Relaxed surfaces of CdSnBi2 (I-42d)

Miller indices refer to the conventional cell with roughly a = 6.8 Å, c = 13.5 Å. A slab's termination, or an adsorbate's site, needn't be the most stable one. Unless it was free, the lattice is the bulk crystal's, which may come from another functional.

A (101) slab (12 Bi, 6 Cd and 6 Sn atoms), relaxed in r2SCAN+rVV10 with the first 12 atoms held:
24
Lattice="6.7241 0 0 -3.362 7.442 0 0 0 31.7309" pbc="T T F"
Sn 0 1.443 11.729
Bi 1.681 6.632 12.503
Cd 3.362 4.404 13.229
Bi 1.708 2.164 13.979
Cd 0 7.366 14.728
Bi -1.681 5.138 15.454
Sn 0 2.885 16.228
Bi 5.016 0.645 16.978
Sn 3.362 5.847 17.728
Bi 1.681 3.594 18.502
Cd 3.362 1.367 19.228
Bi -1.654 6.568 19.977
Bi 1.065 5.208 7.556
Cd 3.087 6.965 8.277
Cd 2.944 3.621 8.992
Bi 1.842 0.888 9.493
Sn 0.035 5.926 10.212
Bi 5.012 3.704 10.96
Cd 0.2 4.529 20.793
Bi 5.283 2.193 21.365
Sn 3.316 7.199 22.233
Sn 2.764 2.54 22.698
Bi 1.21 5.418 23.295
Bi 2.296 0.026 24.086

A (101) slab (12 Bi, 6 Cd and 6 Sn atoms), relaxed in r2SCAN+rVV10 with the first 12 atoms held:
24
Lattice="6.7241 0 0 -3.362 7.442 0 0 0 31.7065" pbc="T T F"
Bi 1.681 6.632 11.754
Cd 3.362 4.404 12.479
Bi 1.708 2.164 13.229
Cd 0 7.366 13.979
Bi -1.681 5.138 14.704
Sn 0 2.885 15.478
Bi 5.016 0.645 16.228
Sn 3.362 5.847 16.978
Bi 1.681 3.594 17.752
Cd 3.362 1.367 18.478
Bi -1.654 6.568 19.228
Cd 0 4.328 19.977
Bi 2.289 5.949 7.378
Cd 2.831 3.264 8.369
Bi 1.39 0.466 8.517
Sn 0.134 5.961 9.382
Bi -1.61 3.648 10.197
Sn 0.045 1.371 10.957
Bi 4.907 2.187 20.76
Sn 6.722 0.002 21.426
Bi 1.969 4.912 22.03
Cd -0.054 6.377 23.311
Sn 3.642 2.821 23.394
Bi 1.376 0.879 23.858

A (211) slab (16 Bi, 8 Cd and 8 Sn atoms), relaxed in r2SCAN+rVV10 with the first 12 atoms held:
32
Lattice="8.1662 0 0 -0.1388 12.5337 0 0 0 25.8486" pbc="T T F"
Cd 6.713 6.252 10.896
Bi 3.99 7.138 11.239
Cd 5.398 1.773 11.629
Bi 2.676 2.645 12.008
Sn 3.944 9.828 12.362
Bi 1.199 10.73 12.753
Sn 2.63 5.35 13.096
Bi 8.051 6.266 13.45
Cd 1.315 0.871 13.829
Bi 6.759 1.758 14.172
Cd 8.027 8.926 14.562
Bi 5.305 9.799 14.941
Bi 2.559 4.272 7.646
Bi 0.792 12.418 8.096
Sn 4.659 2.379 8.217
Bi 7.645 7.963 8.736
Cd 3.533 12.159 8.701
Cd 1.924 6.638 9.258
Sn 1.178 2.479 9.473
Bi 6.7 3.63 9.762
Sn 0.005 10.438 10.108
Bi 5.486 11.564 10.642
Sn 6.684 4.391 15.365
Bi 3.925 5.559 15.715
Sn 5.356 12.519 16.011
Cd 3.124 8.453 16.223
Bi 2.849 1.107 16.332
Cd 1.961 3.843 16.95
Bi 0.619 8.931 17.445
Sn 0.904 11.75 17.396
Bi 7.532 3.732 18.114
Bi 6.962 0.736 18.462

A (213) slab (20 Bi, 10 Cd and 10 Sn atoms), relaxed in r2SCAN+rVV10 with the first 14 atoms held:
40
Lattice="8.1662 0 0 2.7683 14.7784 0 0 0 26.5757" pbc="T T F"
Sn 5.398 8.167 11.262
Bi 8.12 13.024 11.593
Sn 9.481 10.462 11.884
Bi 1.269 0.502 12.205
Cd 5.398 12.756 12.505
Bi 5.374 2.805 12.796
Cd 6.713 0.272 13.127
Bi 1.291 5.137 13.428
Sn 2.63 2.567 13.749
Bi 5.352 7.423 14.08
Sn 6.713 4.861 14.371
Bi 9.435 9.68 14.692
Cd 2.63 7.156 14.993
Bi 5.374 11.983 15.284
Bi 6.887 12.463 6.903
Bi 8.048 0.024 7.796
Bi 4.038 1.908 8.397
Cd 4.476 12.649 8.495
Cd 7.504 10.36 8.59
Sn 8.181 14.153 8.905
Bi 4.769 6.567 8.962
Sn 1.388 1.765 9.63
Cd 2.161 6.078 9.84
Cd 5.033 3.972 10.167
Bi 8.224 8.319 10.4
Bi 8.263 4.287 10.557
Bi 4.047 10.796 10.833
Cd 6.715 9.44 15.717
Bi 9.052 14.235 15.89
Sn 2.566 11.818 16.188
Bi 2.564 1.518 16.517
Cd 7.885 1.649 16.822
Cd 3.859 3.916 17.202
Bi 6.694 4.352 17.265
Sn 6.559 13.672 17.439
Bi 2.586 6.412 17.863
Sn 7.933 6.997 17.871
Sn 4.126 8.878 17.956
Bi 7.394 9.688 18.653
Bi 2.088 10.737 18.914

A (110) slab (12 Bi, 6 Cd and 6 Sn atoms), relaxed in r2SCAN+rVV10:
24
Lattice="8.1662 0 0 -2.6296 7.7312 0 0 0 26.3853" pbc="T T F"
Bi 2.854 6.851 6.714
Bi -0.109 2.957 7.171
Sn 7.858 0.143 7.881
Cd 2.438 4.245 7.883
Cd 1.823 7.588 9.297
Bi 4.154 2.759 9.681
Sn -1.291 3.859 9.677
Bi -1.016 6.786 9.715
Bi 2.828 6.647 11.874
Cd 5.523 7.683 11.972
Bi 0.03 2.829 12.07
Sn 2.813 3.728 12.085
Bi -1.285 6.694 14.316
Sn 1.499 7.594 14.3
Cd 6.837 3.818 14.413
Bi 4.142 2.782 14.512
Bi 0.298 2.921 16.67
Bi 2.839 6.625 16.705
Sn -2.606 7.724 16.708
Cd 3.138 3.722 17.089
Cd 3.752 0.38 18.503
Sn 6.543 4.009 18.504
Bi -1.423 6.823 19.214
Bi 4.169 2.986 19.671

A (116) slab (24 Bi, 12 Cd and 12 Sn atoms), relaxed in r2SCAN+rVV10 with the first 16 atoms held:
48
Lattice="9.5093 0 0 0 15.7334 0 0 0 25.0017" pbc="T T F"
Sn 0 2.802 11.243
Cd 4.755 2.802 11.243
Sn 2.377 10.668 11.243
Cd 7.132 10.668 11.243
Bi 0.019 5.675 11.736
Bi 2.358 13.542 11.736
Bi 4.735 5.64 11.753
Bi 7.151 13.507 11.753
Cd 2.377 6.358 13.249
Sn 7.132 6.358 13.249
Cd 0 14.224 13.249
Sn 4.755 14.224 13.249
Bi 4.774 1.364 13.743
Bi 7.113 9.231 13.743
Bi 9.49 1.329 13.759
Bi 2.397 9.196 13.759
Bi 7.039 6.888 7.356
Bi 4.847 14.755 7.356
Bi 2.396 6.696 7.566
Bi 9.491 14.563 7.566
Sn 1.217 4.148 7.948
Sn 1.16 12.015 7.948
Cd 7.785 4.246 8.052
Cd 4.102 12.113 8.052
Cd 9.356 7.059 9.112
Cd 2.531 14.926 9.112
Sn 4.804 6.997 9.173
Sn 7.083 14.864 9.173
Bi 2.4 2.114 9.706
Bi 9.487 9.981 9.706
Bi 7.097 2.029 9.771
Bi 4.79 9.896 9.771
Sn 2.344 1.839 15.307
Sn 0.033 9.706 15.307
Cd 7.13 1.799 15.396
Cd 4.756 9.666 15.396
Bi 1.93 4.714 15.648
Bi 0.447 12.581 15.648
Bi 6.913 4.857 15.798
Bi 4.974 12.724 15.798
Sn 4.298 6.007 16.554
Sn 7.589 13.874 16.554
Cd 9.208 6.303 16.815
Cd 2.679 14.169 16.815
Bi 8.094 0.608 17.894
Bi 3.793 8.475 17.894
Bi 1.622 0.815 17.957
Bi 0.756 8.681 17.957

A (100) slab (16 Bi, 8 Cd and 8 Sn atoms), relaxed in r2SCAN+rVV10 with the first 12 atoms held:
32
Lattice="6.7241 0 0 0 13.2785 0 0 0 27.9629" pbc="T T F"
Cd 0 0 12.3
Cd 3.362 3.32 12.3
Sn 0 6.639 12.3
Sn 3.362 9.959 12.3
Bi 1.681 1.66 13.954
Bi 5.016 4.979 13.981
Bi 1.681 8.299 14.009
Bi 5.07 11.619 13.981
Sn 3.362 0 15.662
Sn 0 3.32 15.662
Cd 3.362 6.639 15.662
Cd 0 9.959 15.662
Bi 5.416 12.548 7.014
Bi 1.013 1.277 7.253
Sn 6.127 3.497 8.549
Sn 3.318 0.243 8.909
Cd 6.319 10.784 9.02
Cd 3.281 6.446 9.973
Bi 5.19 8.462 10.533
Bi 1.307 4.576 10.636
Bi 1.794 11.692 10.618
Bi 5.057 1.774 10.68
Bi 1.568 5.052 17.345
Bi 5.029 8.413 17.283
Bi 2.055 11.215 17.327
Bi 4.896 1.822 17.43
Cd 0.081 13.086 17.99
Cd 3.767 4.144 18.943
Sn 0.044 6.882 19.054
Sn 3.959 10.136 19.414
Bi 2.349 7.916 20.71
Bi 4.67 5.909 20.949

A (001) slab (16 Bi, 8 Cd and 8 Sn atoms), relaxed in r2SCAN+rVV10 with the first 16 atoms held:
32
Lattice="9.5093 0 0 0 9.5093 0 0 0 26.0787" pbc="T T F"
Cd 2.377 2.377 10.55
Sn 7.132 2.377 10.55
Sn 2.377 7.132 10.55
Cd 7.132 7.132 10.55
Bi 0.019 2.397 12.209
Bi 4.735 2.358 12.209
Bi 9.49 7.113 12.209
Bi 4.774 7.151 12.209
Sn 0 0 13.869
Cd 4.755 0 13.869
Cd 0 4.755 13.869
Sn 4.755 4.755 13.869
Bi 7.113 0.019 15.529
Bi 7.151 4.735 15.529
Bi 2.358 4.774 15.529
Bi 2.397 9.49 15.529
Sn 4.815 0.34 6.824
Cd 4.994 2.981 7.84
Cd 0.086 0.581 8.087
Sn 0.287 3.484 8.153
Bi 2.721 4.843 8.719
Bi 7.242 4.752 8.793
Bi 6.948 9.469 8.845
Bi 2.713 0.001 8.907
Sn 2.45 2.36 17.232
Cd 6.607 2.376 17.203
Cd 2.937 7.135 17.193
Sn 7.074 7.148 17.231
Bi 9.31 3.311 18.313
Bi 0.222 6.19 18.291
Bi 4.616 1.537 19.078
Bi 4.912 7.973 19.083

A (103) slab (12 Bi, 6 Cd and 6 Sn atoms), relaxed in r2SCAN+rVV10 with the first 10 atoms held:
24
Lattice="6.7241 0 0 -3.362 12.0752 0 0 0 25.1042" pbc="T T F"
Bi -1.681 9.595 10.48
Sn 0 11.934 10.927
Bi 1.654 2.176 11.389
Sn 3.362 4.493 11.851
Bi 1.681 6.832 12.298
Cd 3.362 9.126 12.776
Bi 1.708 11.443 13.238
Cd 0 1.684 13.7
Bi 5.043 3.978 14.177
Sn 0 6.318 14.624
Bi 1.4 7.894 7.402
Bi 4.678 0.309 8.333
Sn 2.011 5.238 8.46
Sn 2.896 9.98 8.648
Bi 4.845 5.069 9.396
Cd -0.498 2.456 9.482
Cd -0.003 7.264 9.949
Bi -1.708 8.629 15.096
Sn -0.146 11.108 15.49
Cd 3.078 4.756 16.015
Bi 1.062 0.899 16.294
Cd 2.547 8.544 16.751
Bi 1.071 6.112 17.32
Bi 2.1 11.284 17.444

A (112) slab (12 Bi, 6 Cd and 6 Sn atoms), relaxed in r2SCAN+rVV10 with the first 8 atoms held:
24
Lattice="8.1662 0 0 0 9.5093 0 0 0 23.1734" pbc="T T F"
Bi 5.352 0.019 11.127
Bi 1.269 2.358 11.127
Bi 5.374 4.735 11.096
Bi 1.291 7.151 11.096
Cd 2.63 0 12.078
Cd 6.713 2.377 12.078
Sn 2.63 4.755 12.078
Sn 6.713 7.132 12.078
Bi 0.349 0.379 7.012
Bi 4.432 1.998 7.012
Cd 6.251 3.866 8.235
Bi 0.612 5.323 8.216
Bi 4.695 6.563 8.216
Cd 2.168 8.02 8.235
Sn 1.822 2.616 8.309
Sn 5.905 9.271 8.309
Bi 2.256 0.206 14.917
Bi 6.339 2.171 14.917
Bi 2.546 4.724 14.994
Bi 6.629 7.163 14.994
Cd 7.852 4.555 15.187
Cd 3.769 7.332 15.187
Sn 7.839 0.025 16.31
Sn 3.756 2.352 16.31

A (111) slab (20 Bi, 10 Cd and 10 Sn atoms), relaxed in r2SCAN+rVV10 with the first 14 atoms held:
40
Lattice="9.5093 0 0 -4.7546 14.1041 0 0 0 25.6873" pbc="T T F"
Cd 0 7.853 11.165
Sn 4.755 7.853 11.165
Bi -0.019 2.358 11.743
Bi 4.774 2.371 11.706
Sn 2.377 3.927 12.284
Cd 7.132 3.927 12.284
Bi -2.397 12.548 12.825
Bi 2.397 12.535 12.862
Cd 0 0 13.403
Sn 4.755 0 13.403
Bi 0.019 8.621 13.944
Bi 4.735 8.608 13.981
Sn -2.377 10.177 14.522
Cd 2.377 10.177 14.522
Bi 8.297 3.484 7.286
Bi 1.919 0.078 7.768
Bi 1.995 13.85 8.291
Cd 0.771 4.861 8.677
Sn 5.846 4.107 8.83
Sn -0.374 1.276 9.049
Bi 3.851 9.88 9.199
Cd 4.224 0.853 9.253
Cd -3.552 11.876 9.285
Sn 1.701 11.674 10.207
Bi 7.078 6.256 10.339
Bi -1.076 10.639 10.482
Bi 2.34 6.275 10.562
Cd 4.944 5.93 15.09
Bi 7.373 4.475 15.177
Bi 2.309 4.645 15.189
Sn 0.006 6.435 15.815
Cd 1.828 1.864 15.988
Bi 4.555 0.907 16.164
Bi 9.019 0.247 16.272
Sn 4.557 11.328 16.55
Cd -0.455 12.288 16.954
Sn 7.051 2.275 17.215
Bi -2.2 10.014 17.471
Bi 1.871 10.602 17.502
Bi 0.176 8.171 18.254

A (114) slab (16 Bi, 8 Cd and 8 Sn atoms), relaxed in r2SCAN+rVV10 with the first 16 atoms held:
32
Lattice="9.5093 0 0 4.7546 11.5977 0 0 0 24.0087" pbc="T T F"
Cd 0 0 9.963
Sn 4.755 0 9.963
Bi 4.774 2.915 9.952
Bi 9.49 2.884 9.974
Sn 2.377 3.85 11.324
Cd 7.132 3.85 11.324
Bi 7.151 6.733 11.335
Bi 11.867 6.765 11.313
Sn 4.755 7.699 12.685
Cd 9.509 7.699 12.685
Bi 4.774 10.615 12.674
Bi 9.49 10.583 12.696
Bi 7.113 2.866 14.035
Cd 7.132 11.549 14.046
Sn 11.887 11.549 14.046
Bi 2.397 2.835 14.057
Bi 4.902 7.407 6.889
Bi 9.505 7.447 7.342
Cd 3.987 5.005 8.073
Sn 10.593 4.954 8.161
Bi 11.857 11.018 8.298
Bi 7.136 10.942 8.392
Cd 12.208 8.166 8.703
Sn 7.002 8.063 8.764
Cd 4.748 4.196 14.913
Bi 9.946 6.226 15.199
Bi 4.955 6.989 15.552
Sn 9.491 3.331 15.775
Sn 7.741 7.931 15.902
Cd 11.833 8.248 16.115
Bi 8.111 10.631 16.718
Bi 11.135 10.896 16.823
